Relaxed structures from a DFT study of a free-standing (101) film of 5 cation layers cut from tetragonal (P42/nmc) ZrO2; indexed on a 3.6 × 3.6 × 5.2 Å cell, at +1.5% biaxial strain, bare

They can include metastable forms, forms that only their symmetry keeps from distorting, and reference structures, such as a clean host or a free molecule. Many lattices were held, and may come from another functional. Learned potentials proposed many of the starting structures, and made any amorphous part.

A bulk crystal (ZrO2), relaxed in r2SCAN+rVV10 with the lattice of the film's plane held:
{"group": "P2_1/m", "cell": {"a": 3.571, "b": 3.649, "c": 5.228, "beta": 91.73}, "sites": [["O", "2e", 0.2502, 0.75, 0.4477], ["O", "2e", 0.2504, 0.75, 0.9454], ["Zr", "2e", 0.2596, 0.25, 0.7513]]}

A film (40 O and 20 Zr atoms), relaxed in r2SCAN+rVV10:
60
Lattice="7.2973 0 0 3.6487 6.4196 0 0 0 27.6" pbc="T T F"
O 4.102 0.029 6.998
O 5.459 3.987 7.245
O 7.341 0.26 7.266
O 9.152 3.688 7.412
Zr 3.685 4.694 7.907
Zr 7.271 4.743 7.966
Zr 5.422 1.193 8.073
Zr 1.643 1.586 8.141
O 3.649 2.174 8.592
O 7.154 2.441 8.608
O 5.716 6.084 8.859
O 9.194 5.837 8.99
O 3.911 4.428 9.903
O 7.292 4.531 10.1
O 5.449 1.635 10.34
O 1.727 1.802 10.26
Zr 3.622 2.598 10.816
Zr 7.186 2.633 10.855
Zr 5.459 5.73 10.891
Zr 9.025 5.817 11.025
O 7.293 0.139 11.476
O 3.577 0.296 11.489
O 9.246 3.907 11.743
O 5.478 3.838 11.781
O 3.644 2.412 12.934
O 7.331 2.371 12.9
O 5.482 6.015 13.239
O 9.084 6.103 13.241
Zr 7.319 0.487 13.742
Zr 3.607 0.546 13.791
Zr 9.168 3.641 13.81
Zr 5.457 3.697 13.859
O 7.337 4.505 14.36
O 3.642 4.59 14.36
O 1.822 1.773 14.666
O 5.426 1.817 14.705
O 7.283 0.347 15.818
O 3.519 0.28 15.86
O 9.195 3.89 16.112
O 5.478 4.052 16.124
Zr 7.395 4.788 16.576
Zr 5.584 1.551 16.748
Zr 3.665 4.877 16.71
Zr 1.854 1.592 16.786
O 3.747 2.388 17.342
O 7.321 2.551 17.259
O 9.122 6.073 17.505
O 5.203 6.185 17.7
O 7.213 4.767 18.61
O 3.411 4.526 18.746
O 5.615 1.747 18.993
O 1.824 2.021 19.008
Zr 3.83 2.603 19.462
Zr 7.347 2.993 19.529
Zr 9.145 5.867 19.637
Zr 5.432 5.907 19.695
O 3.615 0.499 20.187
O 5.426 3.925 20.342
O 7.31 0.204 20.358
O 8.665 4.162 20.602

A film (40 O and 20 Zr atoms), relaxed in r2SCAN+rVV10:
60
Lattice="7.2973 0 0 3.6487 6.4196 0 0 0 27.6" pbc="T T F"
O 3.255 0.071 7.02
O 7.255 0.264 7.238
O 9.139 3.951 7.281
O 5.448 3.716 7.417
Zr 3.61 4.726 7.922
Zr 7.313 4.751 7.96
Zr 1.889 1.244 8.071
Zr 5.643 1.573 8.135
O 3.66 2.199 8.603
O 7.417 2.421 8.614
O 8.934 6.067 8.861
O 5.408 5.878 8.968
O 3.461 4.464 9.943
O 7.294 4.532 10.07
O 1.849 1.664 10.328
O 5.557 1.787 10.27
Zr 3.676 2.604 10.826
Zr 7.392 2.643 10.848
Zr 9.139 5.755 10.904
Zr 5.532 5.798 11.001
O 7.306 0.184 11.484
O 3.692 0.269 11.478
O 5.386 3.899 11.758
O 9.106 3.858 11.767
O 3.65 2.399 12.92
O 7.275 2.405 12.915
O 5.492 6.072 13.241
O 9.126 6.061 13.232
Zr 3.671 0.534 13.763
Zr 7.299 0.517 13.762
Zr 5.466 3.686 13.838
Zr 9.094 3.669 13.836
O 3.624 4.551 14.358
O 7.288 4.562 14.367
O 1.821 1.804 14.679
O 5.492 1.798 14.684
O 3.661 0.345 15.833
O 7.381 0.304 15.842
O 9.073 3.934 16.121
O 5.46 4.02 16.116
Zr 3.584 4.824 16.598
Zr 7.275 4.868 16.695
Zr 1.793 1.6 16.774
Zr 5.373 1.56 16.751
O 7.209 2.416 17.329
O 3.62 2.539 17.271
O 9.121 6.09 17.529
O 5.658 6.159 17.657
O 3.711 4.745 18.631
O 7.482 4.555 18.739
O 5.348 1.781 18.985
O 1.81 2.005 18.997
Zr 7.123 2.629 19.464
Zr 3.58 2.961 19.529
Zr 9.102 5.872 19.639
Zr 5.509 5.896 19.678
O 7.319 0.488 20.182
O 3.627 0.25 20.32
O 5.512 3.938 20.362
O 9.513 4.133 20.58

A film (40 O and 20 Zr atoms), relaxed in r2SCAN+rVV10:
60
Lattice="7.2973 0 0 3.6487 6.4196 0 0 0 27.8" pbc="T T F"
O 6.681 6.174 7.014
O 7.251 0.32 7.11
O 9.241 3.799 7.141
O 5.424 3.59 7.566
Zr 7.456 4.553 7.896
Zr 3.574 4.751 7.926
Zr 1.881 1.1 8.012
Zr 5.762 1.534 8.132
O 3.695 1.779 8.68
O 7.551 2.426 8.664
O 9.066 5.921 8.685
O 4.99 5.959 9.128
O 3.15 4.125 9.849
O 7.248 4.663 9.945
O 5.729 1.577 10.226
O 1.846 1.627 10.691
Zr 3.835 2.432 10.806
Zr 9.208 5.695 10.794
Zr 7.409 2.751 10.918
Zr 5.686 5.857 11.074
O 3.9 0.324 11.568
O 5.458 3.839 11.589
O 3.666 6.116 11.671
O 8.692 4.053 11.965
O 6.863 2.098 12.804
O 3.601 2.593 12.867
O 5.701 5.965 13.212
O 9.124 6.041 13.744
Zr 7.477 0.398 13.797
Zr 5.543 3.642 13.755
Zr 3.735 0.701 13.876
Zr 9.328 3.842 13.953
O 1.798 1.833 14.53
O 3.872 4.694 14.481
O 7.315 4.117 14.568
O 5.043 2.019 14.923
O 3.179 0.109 15.77
O 7.289 0.57 15.846
O 9.351 3.901 16.126
O 5.471 4.024 16.632
Zr 1.881 1.643 16.679
Zr 7.488 4.807 16.683
Zr 3.711 5.057 16.847
Zr 5.69 1.789 16.93
O 7.516 2.692 17.445
O 9.086 6.203 17.434
O 3.673 2.113 17.55
O 1.37 0.011 17.883
O 3.162 4.462 18.711
O 7.209 4.988 18.685
O 5.706 1.837 19.081
O 1.777 2.042 19.607
Zr 3.828 2.662 19.592
Zr 7.334 3.224 19.694
Zr 9.146 5.979 19.707
Zr 5.491 6.197 19.84
O 5.381 4.057 20.343
O 3.739 0.647 20.35
O 7.283 0.076 20.515
O 8.519 4.42 20.786
